Relaxed structures: P63mc CuI(0001)A on P63/mmc WSe2(0001)

4 cells of CuI(0001)A on 7 of WSe2(0001), with [1-210] along [5-4-10]; the film is strained by +3.5% and +3.5% in the plane and −2.3% along its normal. The learned potential PET-MAD placed the film on the substrate, for up to three pairs of terminations. DFT then relaxed up to 6 Å on each side of the interface, with the rest of the substrate held and the rest of the film rigid, and the same atoms of each slab alone.

The interface (28 Cu, 28 I, 56 Se and 28 W atoms), relaxed in r2SCAN+rVV10:
140
Lattice="-1.6497 8.5719 0 -6.5986 -5.7146 0 0 0 60.48" pbc="T T F"
Se -6.592 -1.912 6.744
Se -3.293 -1.912 6.744
Se -4.942 0.946 6.744
Se -1.643 0.946 6.744
Se -6.592 3.803 6.744
Se -3.293 3.803 6.744
Se -1.643 6.66 6.744
W -6.595 -3.817 8.407
W -4.945 -0.959 8.407
W -1.646 -0.959 8.407
W -6.595 1.898 8.407
W -3.296 1.898 8.407
W -4.945 4.755 8.407
W -1.646 4.755 8.407
Se -6.595 -1.912 10.068
Se -3.296 -1.912 10.068
Se -4.945 0.945 10.068
Se -1.646 0.945 10.068
Se -6.595 3.803 10.068
Se -3.296 3.803 10.068
Se -1.646 6.66 10.068
Se -6.599 -3.81 13.384
Se -4.949 -0.952 13.384
Se -1.65 -0.952 13.384
Se -6.599 1.905 13.384
Se -3.299 1.905 13.384
Se -4.949 4.762 13.384
Se -1.65 4.762 13.384
W -6.599 -1.905 15.05
W -3.299 -1.905 15.05
W -4.949 0.952 15.05
W -1.65 0.952 15.05
W -6.599 3.81 15.05
W -3.299 3.81 15.05
W -1.65 6.667 15.05
Se -6.599 -3.81 16.716
Se -4.949 -0.952 16.716
Se -1.65 -0.952 16.716
Se -6.599 1.905 16.716
Se -3.299 1.905 16.716
Se -4.949 4.762 16.716
Se -1.65 4.762 16.716
Se -6.599 -1.905 19.925
Se -3.299 -1.905 19.925
Se -4.949 0.952 19.925
Se -1.65 0.952 19.925
Se -6.599 3.81 19.925
Se -3.299 3.81 19.925
Se -1.65 6.667 19.925
W -6.599 -3.81 21.591
W -4.949 -0.952 21.591
W -1.65 -0.952 21.591
W -6.599 1.905 21.591
W -3.299 1.905 21.591
W -4.949 4.762 21.591
W -1.65 4.762 21.591
Se -6.599 -1.905 23.258
Se -3.299 -1.905 23.258
Se -4.949 0.952 23.258
Se -1.65 0.952 23.258
Se -6.599 3.81 23.258
Se -3.299 3.81 23.258
Se -1.65 6.667 23.258
Se -6.609 -3.81 26.543
Se -4.967 -0.943 26.525
Se -1.65 -0.931 26.537
Se -4.952 4.76 26.534
Se -1.666 4.774 26.55
Se -6.615 1.911 26.555
Se -3.311 1.917 26.558
W -6.612 -1.904 28.2
W -3.306 -1.895 28.179
W -4.965 0.953 28.21
W -1.661 0.964 28.221
W -6.603 3.819 28.213
W -3.308 3.822 28.222
W -1.667 6.674 28.222
Se -4.957 -0.968 29.841
Se -6.597 -3.803 29.88
Se -1.682 -0.94 29.869
Se -6.609 1.906 29.892
Se -3.338 1.914 29.903
Se -4.952 4.796 29.858
Se -1.639 4.774 29.897
Cu -6.469 1.7 32.396
Cu -3.906 2.158 32.435
Cu -7.374 -0.681 32.609
I -4.793 -0.235 33.246
I -1.458 2.627 33.212
I -5.581 4.003 33.231
I -2.318 6.97 33.244
Cu -1.481 2.643 35.808
Cu -5.6 4.009 35.813
Cu -2.27 6.915 35.83
Cu -4.775 -0.219 35.855
I -6.428 -4.985 36.618
I -3.123 -2.155 36.592
I -7.245 -0.713 36.625
I -3.935 2.14 36.628
Cu -6.424 -5.006 39.221
Cu -3.125 -2.149 39.221
Cu -7.249 -0.721 39.221
Cu -3.949 2.137 39.221
I -4.772 -0.242 40.019
I -1.473 2.615 40.019
I -5.597 4.043 40.019
I -2.298 6.901 40.019
Cu -4.771 -0.243 42.623
Cu -1.471 2.614 42.623
Cu -5.595 4.043 42.623
Cu -2.296 6.9 42.623
I -6.422 -5.005 43.417
I -3.123 -2.148 43.417
I -7.247 -0.72 43.417
I -3.947 2.138 43.417
Cu -6.424 -5.006 46.022
Cu -3.125 -2.149 46.022
Cu -7.249 -0.721 46.022
Cu -3.949 2.137 46.022
I -4.772 -0.242 46.82
I -1.473 2.615 46.82
I -5.597 4.043 46.82
I -2.298 6.901 46.82
Cu -4.771 -0.243 49.424
Cu -1.471 2.614 49.424
Cu -5.595 4.043 49.424
Cu -2.296 6.9 49.424
I -6.424 -5.006 50.159
I -3.122 -2.153 50.213
I -7.252 -0.721 50.219
I -3.947 2.14 50.217
Cu -6.434 -4.99 52.715
Cu -3.116 -2.15 52.863
Cu -7.251 -0.71 52.87
Cu -3.944 2.149 52.87
Cu -3.12 4.516 53.109
I -4.769 -0.235 53.625
I -1.432 2.582 53.74
I -5.649 4.039 53.725
I -2.283 6.959 53.719

The strained slab of P63mc CuI(0001)A alone (28 Cu and 28 I atoms), relaxed in r2SCAN+rVV10:
56
Lattice="-1.6497 8.5719 0 -6.5986 -5.7146 0 0 0 34.56" pbc="T T F"
I -5.964 4.479 6.965
I -2.667 7.337 6.959
I -5.031 0.067 7.13
I -1.786 2.99 7.072
Cu -6.764 2.07 7.418
Cu -4.305 2.606 7.517
Cu -1.048 5.434 7.515
Cu -2.171 6.882 9.446
Cu -5.599 3.909 9.45
Cu -1.447 2.571 9.59
Cu -4.707 -0.34 9.695
I -6.431 -4.994 10.475
I -3.074 -2.204 10.458
I -7.246 -0.718 10.493
I -3.954 2.129 10.496
Cu -6.426 -5.005 13.082
Cu -3.127 -2.148 13.082
Cu -7.251 -0.719 13.082
Cu -3.952 2.138 13.082
I -4.775 -0.241 13.88
I -1.475 2.616 13.88
I -5.6 4.045 13.88
I -2.3 6.902 13.88
Cu -4.773 -0.242 16.484
Cu -1.474 2.615 16.484
Cu -5.598 4.044 16.484
Cu -2.298 6.901 16.484
I -6.424 -5.004 17.279
I -3.125 -2.147 17.279
I -7.249 -0.718 17.279
I -3.95 2.139 17.279
Cu -6.426 -5.005 19.883
Cu -3.127 -2.148 19.883
Cu -7.251 -0.719 19.883
Cu -3.952 2.138 19.883
I -4.775 -0.241 20.681
I -1.475 2.616 20.681
I -5.6 4.045 20.681
I -2.3 6.902 20.681
Cu -4.773 -0.242 23.285
Cu -1.474 2.615 23.285
Cu -5.598 4.044 23.285
Cu -2.298 6.901 23.285
I -6.426 -5.005 24.02
I -3.124 -2.152 24.074
I -7.255 -0.72 24.08
I -3.95 2.141 24.078
Cu -6.437 -4.989 26.576
Cu -3.118 -2.148 26.724
Cu -7.253 -0.709 26.732
Cu -3.947 2.151 26.731
Cu -3.123 4.517 26.97
I -4.771 -0.234 27.486
I -1.434 2.584 27.601
I -5.652 4.041 27.586
I -2.285 6.96 27.58

The interface (28 Cu, 28 I, 56 Se and 28 W atoms), relaxed in r2SCAN+rVV10:
140
Lattice="-1.6497 8.5719 0 -6.5986 -5.7146 0 0 0 64" pbc="T T F"
Se -6.592 -1.912 6.939
Se -3.293 -1.912 6.939
Se -4.942 0.946 6.939
Se -1.643 0.946 6.939
Se -6.592 3.803 6.939
Se -3.293 3.803 6.939
Se -1.643 6.66 6.939
W -6.595 -3.817 8.603
W -4.945 -0.959 8.603
W -1.646 -0.959 8.603
W -6.595 1.898 8.603
W -3.296 1.898 8.603
W -4.945 4.755 8.603
W -1.646 4.755 8.603
Se -6.595 -1.912 10.264
Se -3.296 -1.912 10.264
Se -4.945 0.945 10.264
Se -1.646 0.945 10.264
Se -6.595 3.803 10.264
Se -3.296 3.803 10.264
Se -1.646 6.66 10.264
Se -6.599 -3.81 13.579
Se -4.949 -0.952 13.579
Se -1.65 -0.952 13.579
Se -6.599 1.905 13.579
Se -3.299 1.905 13.579
Se -4.949 4.762 13.579
Se -1.65 4.762 13.579
W -6.599 -1.905 15.246
W -3.299 -1.905 15.246
W -4.949 0.952 15.246
W -1.65 0.952 15.246
W -6.599 3.81 15.246
W -3.299 3.81 15.246
W -1.65 6.667 15.246
Se -6.599 -3.81 16.912
Se -4.949 -0.952 16.912
Se -1.65 -0.952 16.912
Se -6.599 1.905 16.912
Se -3.299 1.905 16.912
Se -4.949 4.762 16.912
Se -1.65 4.762 16.912
Se -6.599 -1.905 20.121
Se -3.299 -1.905 20.121
Se -4.949 0.952 20.121
Se -1.65 0.952 20.121
Se -6.599 3.81 20.121
Se -3.299 3.81 20.121
Se -1.65 6.667 20.121
W -6.599 -3.81 21.787
W -4.949 -0.952 21.787
W -1.65 -0.952 21.787
W -6.599 1.905 21.787
W -3.299 1.905 21.787
W -4.949 4.762 21.787
W -1.65 4.762 21.787
Se -6.599 -1.905 23.454
Se -3.299 -1.905 23.454
Se -4.949 0.952 23.454
Se -1.65 0.952 23.454
Se -6.599 3.81 23.454
Se -3.299 3.81 23.454
Se -1.65 6.667 23.454
Se -6.578 -3.792 26.707
Se -4.935 -0.936 26.707
Se -1.632 -0.938 26.702
Se -6.582 1.92 26.706
Se -3.282 1.92 26.704
Se -4.932 4.777 26.705
Se -1.632 4.774 26.707
W -6.581 -1.891 28.375
W -3.283 -1.887 28.368
W -4.932 0.967 28.373
W -1.629 0.966 28.367
W -6.581 3.824 28.373
W -3.283 3.823 28.372
W -1.634 6.679 28.369
Se -6.581 -3.797 30.04
Se -4.93 -0.935 30.04
Se -1.632 -0.937 30.035
Se -6.587 1.917 30.033
Se -3.275 1.916 30.031
Se -4.932 4.785 30.031
Se -1.635 4.777 30.04
I -4.887 2.906 33.256
Cu -4.696 2.869 35.672
I -1.472 -0.873 36.485
I -5.59 0.529 36.521
I -2.261 3.408 36.496
I -4.709 -3.799 36.627
Cu -3.983 -1.368 37.115
Cu -0.627 1.534 37.104
Cu -1.483 5.807 37.125
Cu -5.018 0.017 38.991
Cu -1.802 2.81 38.978
Cu -2.58 7.133 39.001
Cu -5.888 4.285 39.118
I -6.77 -4.717 39.984
I -3.47 -1.86 39.984
I -7.595 -0.431 39.984
I -4.295 2.426 39.984
Cu -6.772 -4.718 42.588
Cu -3.473 -1.861 42.588
Cu -7.597 -0.432 42.588
Cu -4.297 2.425 42.588
I -5.12 0.046 43.386
I -1.821 2.903 43.386
I -5.945 4.332 43.386
I -2.646 7.189 43.386
Cu -5.119 0.045 45.99
Cu -1.819 2.903 45.99
Cu -5.943 4.331 45.99
Cu -2.644 7.189 45.99
I -6.77 -4.717 46.785
I -3.47 -1.86 46.785
I -7.595 -0.431 46.785
I -4.295 2.426 46.785
Cu -6.772 -4.718 49.389
Cu -3.473 -1.861 49.389
Cu -7.597 -0.432 49.389
Cu -4.297 2.425 49.389
I -5.12 0.046 50.187
I -1.821 2.903 50.187
I -5.945 4.332 50.187
I -2.646 7.189 50.187
Cu -5.114 0.057 52.828
Cu -1.817 2.914 52.794
Cu -5.939 4.345 52.793
Cu -2.642 7.198 52.793
I -6.769 -4.708 53.532
I -3.46 -1.862 53.593
I -7.609 -0.426 53.586
I -4.29 2.45 53.589
Cu -3.954 3.391 56
Cu -1.98 5.105 55.996
Cu -4.451 5.96 56.006
Cu -6.763 -4.701 56.102
I -1.746 2.843 57.131
I -6.034 4.322 57.126
I -2.603 7.295 57.126

The strained slab of P63mc CuI(0001)A alone (28 Cu and 28 I atoms), relaxed in r2SCAN+rVV10:
56
Lattice="-1.6497 8.5719 0 -6.5986 -5.7146 0 0 0 38.4" pbc="T T F"
I -4.52 2.748 7.202
Cu -4.689 2.943 9.603
I -1.433 -0.807 10.57
I -5.546 0.585 10.579
I -2.228 3.461 10.582
I -4.632 -3.783 10.672
Cu -3.949 -1.325 11.177
Cu -0.561 1.611 11.166
Cu -1.435 5.862 11.167
Cu -5.029 0.045 13.052
Cu -1.802 2.83 13.05
Cu -2.587 7.138 13.066
Cu -5.907 4.312 13.19
I -6.775 -4.686 14.056
I -3.476 -1.829 14.056
I -7.6 -0.4 14.056
I -4.301 2.457 14.056
Cu -6.777 -4.687 16.66
Cu -3.478 -1.83 16.66
Cu -7.602 -0.401 16.66
Cu -4.303 2.456 16.66
I -5.126 0.077 17.458
I -1.827 2.934 17.458
I -5.951 4.363 17.458
I -2.651 7.22 17.458
Cu -5.124 0.076 20.062
Cu -1.825 2.933 20.062
Cu -5.949 4.362 20.062
Cu -2.65 7.219 20.062
I -6.775 -4.686 20.857
I -3.476 -1.829 20.857
I -7.6 -0.4 20.857
I -4.301 2.457 20.857
Cu -6.777 -4.687 23.462
Cu -3.478 -1.83 23.462
Cu -7.602 -0.401 23.462
Cu -4.303 2.456 23.462
I -5.126 0.077 24.259
I -1.827 2.934 24.259
I -5.951 4.363 24.259
I -2.651 7.22 24.259
Cu -5.119 0.088 26.9
Cu -1.823 2.945 26.866
Cu -5.945 4.376 26.865
Cu -2.648 7.228 26.865
I -6.775 -4.677 27.604
I -3.466 -1.832 27.665
I -7.614 -0.395 27.658
I -4.296 2.481 27.66
Cu -3.959 3.422 30.072
Cu -1.985 5.136 30.068
Cu -4.456 5.991 30.078
Cu -6.769 -4.671 30.174
I -1.752 2.874 31.203
I -6.04 4.352 31.198
I -2.608 7.326 31.198
